Relaxed point defects in HfTa2C3 (C2/m)

Each is one defect in a periodic cell, named by the atoms that it adds and removes. Nearby atoms may have rearranged, and its site needn't be the most stable one. Unless it was free, the lattice is the bulk crystal's, which may come from another functional.

Cu in place of one Hf atom (C36CuHf11Ta24), relaxed in r2SCAN:
72
Lattice="0 9.5691 0 8.2886 -4.7845 -0.0028 3.6871 0 -10.4421" pbc="T T T"
Hf 9.261 -1.615 -10.436
Ta 6.44 0.012 -10.435
Hf 6.412 3.179 -10.44
Ta 3.686 4.735 -10.434
Ta 9.252 4.82 -10.438
Hf 6.455 6.381 -10.43
Hf 3.686 7.998 -10.438
C 10.094 -3.207 -9.079
C 7.363 -1.569 -9.113
C 4.641 -0.015 -9.065
C 10.152 0.008 -9.097
C 7.358 1.584 -9.114
C 4.594 3.234 -9.093
C 10.123 3.214 -9.111
C 7.389 4.787 -9.094
C 4.596 6.368 -9.105
Ta 11.067 -1.637 -7.876
Ta 2.78 0.037 -7.869
Ta 5.484 1.626 -7.886
Ta 8.267 -3.173 -7.795
Ta 8.283 -0.001 -7.828
Ta 8.282 3.193 -7.836
Ta 5.534 4.813 -7.798
Ta 2.77 6.394 -7.829
Ta 5.539 7.95 -7.799
C 9.218 -1.571 -6.552
C 6.436 0.005 -6.571
C 3.688 1.585 -6.56
C 9.224 1.587 -6.56
C 6.457 3.215 -6.56
C 3.661 4.799 -6.562
C 9.191 4.789 -6.563
C 3.69 7.995 -6.555
C 6.452 6.379 -6.537
Hf 10.13 -3.181 -5.223
Hf 7.37 -1.594 -5.195
Ta 4.615 0.022 -5.248
Hf 7.364 1.606 -5.242
Hf 4.603 3.191 -5.245
Ta 1.845 4.786 -5.22
Ta 7.36 4.808 -5.194
Hf 4.614 6.389 -5.197
Hf 1.844 7.987 -5.221
C 8.285 -3.2 -3.876
C 5.515 -1.566 -3.881
C 2.784 0.003 -3.876
C 8.315 0.013 -3.877
C 5.516 1.595 -3.899
C 2.754 3.213 -3.885
C 8.287 3.211 -3.884
C 5.54 4.788 -3.868
C 2.751 6.37 -3.88
Ta 9.184 -4.76 -2.585
Ta 6.483 -3.159 -2.551
Ta 3.695 -1.599 -2.603
Ta 9.186 -1.625 -2.572
Ta 6.44 0.029 -2.639
Ta 3.7 1.609 -2.641
Ta 9.206 1.607 -2.605
Ta 6.436 3.167 -2.641
Ta 3.697 4.783 -2.608
C 1.892 1.581 -1.368
C 7.329 4.777 -1.358
C 7.372 -1.544 -1.349
C 4.587 0.004 -1.342
C 7.379 1.585 -1.335
C 4.615 3.215 -1.327
C 1.823 4.791 -1.34
C 4.618 6.369 -1.324
C 1.854 7.995 -1.329
Cu 0.271 1.263 -0.134
Hf 5.525 1.602 -0.009

Cu in place of one Ta atom (C36CuHf12Ta23), relaxed in r2SCAN:
72
Lattice="0 9.5691 0 8.2886 -4.7845 -0.0028 3.6871 0 -10.4421" pbc="T T T"
Hf 11.952 -3.206 -10.413
Hf 6.454 3.187 -10.437
Hf 11.953 3.21 -10.413
Ta 3.683 4.787 -10.427
Ta 9.232 4.787 -10.364
Hf 6.454 6.386 -10.437
C 4.732 0.002 -9.157
C 10.085 -3.171 -9.127
C 7.363 -1.574 -9.111
C 10.15 0.002 -9.099
C 7.363 1.578 -9.111
C 4.595 3.211 -9.108
C 10.085 3.175 -9.127
C 7.379 4.787 -9.095
C 4.595 6.362 -9.108
Ta 8.288 0.002 -7.859
Ta 11.043 -1.657 -7.838
Ta 5.506 1.598 -7.842
Ta 11.043 1.662 -7.837
Ta 8.334 3.22 -7.829
Ta 5.532 4.787 -7.808
Ta 8.334 6.352 -7.829
Ta 5.507 7.975 -7.842
Cu 3.215 0 -7.744
C 9.218 -1.572 -6.558
C 6.436 0.002 -6.573
C 9.218 1.576 -6.558
C 6.451 3.209 -6.555
C 3.663 4.786 -6.569
C 6.452 6.363 -6.555
C 3.723 1.627 -6.529
C 9.081 4.787 -6.522
C 3.723 7.946 -6.529
Hf 10.138 -3.212 -5.262
Ta 4.584 0.002 -5.282
Hf 10.138 3.215 -5.262
Hf 7.365 -1.602 -5.23
Ta 10.132 0.002 -5.23
Hf 7.365 1.606 -5.23
Hf 4.61 3.202 -5.19
Ta 7.344 4.787 -5.155
Hf 4.61 6.371 -5.19
C 8.278 -3.199 -3.889
C 5.519 -1.571 -3.895
C 2.778 0.002 -3.891
C 8.313 0.002 -3.884
C 5.519 1.575 -3.895
C 2.743 3.211 -3.891
C 8.278 3.203 -3.889
C 5.531 4.786 -3.866
C 2.743 6.362 -3.891
Ta 9.209 -1.625 -2.613
Ta 6.439 0.002 -2.629
Ta 3.68 1.591 -2.639
Ta 9.209 1.628 -2.613
Ta 6.445 3.199 -2.581
Ta 3.698 4.787 -2.591
Ta 9.205 4.786 -2.617
Ta 6.445 6.374 -2.581
Ta 3.68 7.981 -2.639
C 4.587 0.002 -1.357
C 7.384 -1.574 -1.334
C 1.848 1.584 -1.333
C 7.384 1.578 -1.334
C 4.607 3.207 -1.331
C 1.812 4.787 -1.342
C 7.349 4.787 -1.332
C 4.607 6.366 -1.331
C 1.847 7.989 -1.333
Ta 2.77 0.002 -0.064
Hf 5.513 -1.578 -0.038
Hf 5.513 1.582 -0.037

Cu in place of one C atom (C35CuHf12Ta24), relaxed in r2SCAN:
72
Lattice="0 9.5691 0 8.2886 -4.7845 -0.0028 3.6871 0 -10.4421" pbc="T T T"
Hf 9.212 -1.603 -10.434
Hf 9.212 1.607 -10.434
Hf 6.451 3.175 -10.434
Ta 3.717 4.786 -10.414
Ta 9.251 4.787 -10.433
Hf 6.451 6.398 -10.434
C 10.117 -3.196 -9.114
C 7.374 -1.582 -9.117
Cu 4.653 0.002 -9.092
C 10.161 0.002 -9.088
C 7.374 1.586 -9.117
C 4.605 3.22 -9.111
C 10.117 3.2 -9.114
C 7.391 4.787 -9.096
C 4.605 6.353 -9.111
Ta 8.308 -3.152 -7.844
Ta 8.238 0.002 -7.832
Ta 2.78 3.137 -7.833
Ta 8.308 3.156 -7.844
Ta 5.493 4.787 -7.837
Ta 2.78 6.436 -7.833
Ta 5.596 1.745 -7.739
Ta 10.894 4.786 -7.745
Ta 5.596 7.828 -7.739
C 9.225 -1.567 -6.554
C 9.225 1.571 -6.554
C 3.662 4.787 -6.566
C 6.445 0.002 -6.55
C 3.69 1.59 -6.539
C 6.469 3.229 -6.529
C 9.172 4.786 -6.542
C 6.469 6.344 -6.529
C 3.69 7.983 -6.539
Ta 4.613 0.002 -5.3
Ta 10.138 0.002 -5.253
Hf 7.377 -1.586 -5.203
Hf 1.85 1.603 -5.198
Hf 7.377 1.589 -5.203
Hf 4.598 3.193 -5.192
Ta 7.379 4.786 -5.241
Hf 4.598 6.38 -5.192
Hf 1.85 7.97 -5.198
C 8.282 -3.204 -3.887
C 5.522 -1.576 -3.889
C 2.789 0.002 -3.874
C 8.317 0.002 -3.877
C 5.522 1.58 -3.889
C 2.755 3.214 -3.891
C 8.282 3.207 -3.887
C 5.544 4.786 -3.874
C 2.755 6.359 -3.891
Ta 0.91 0.002 -2.573
Ta 6.438 0.002 -2.611
Ta 3.681 1.61 -2.632
Ta 0.947 3.174 -2.621
Ta 6.448 3.211 -2.614
Ta 3.675 4.787 -2.597
Ta 0.947 6.399 -2.621
Ta 6.449 6.362 -2.614
Ta 3.681 7.963 -2.632
C 4.623 0.002 -1.368
C 7.346 4.786 -1.355
C 7.376 -1.558 -1.346
C 1.862 1.594 -1.349
C 7.376 1.562 -1.346
C 4.616 3.212 -1.337
C 1.833 4.786 -1.346
C 4.616 6.36 -1.337
C 1.862 7.979 -1.349
Hf 8.233 -3.098 -0.089
Ta 2.898 0.002 -0.132
Hf 8.233 3.102 -0.089
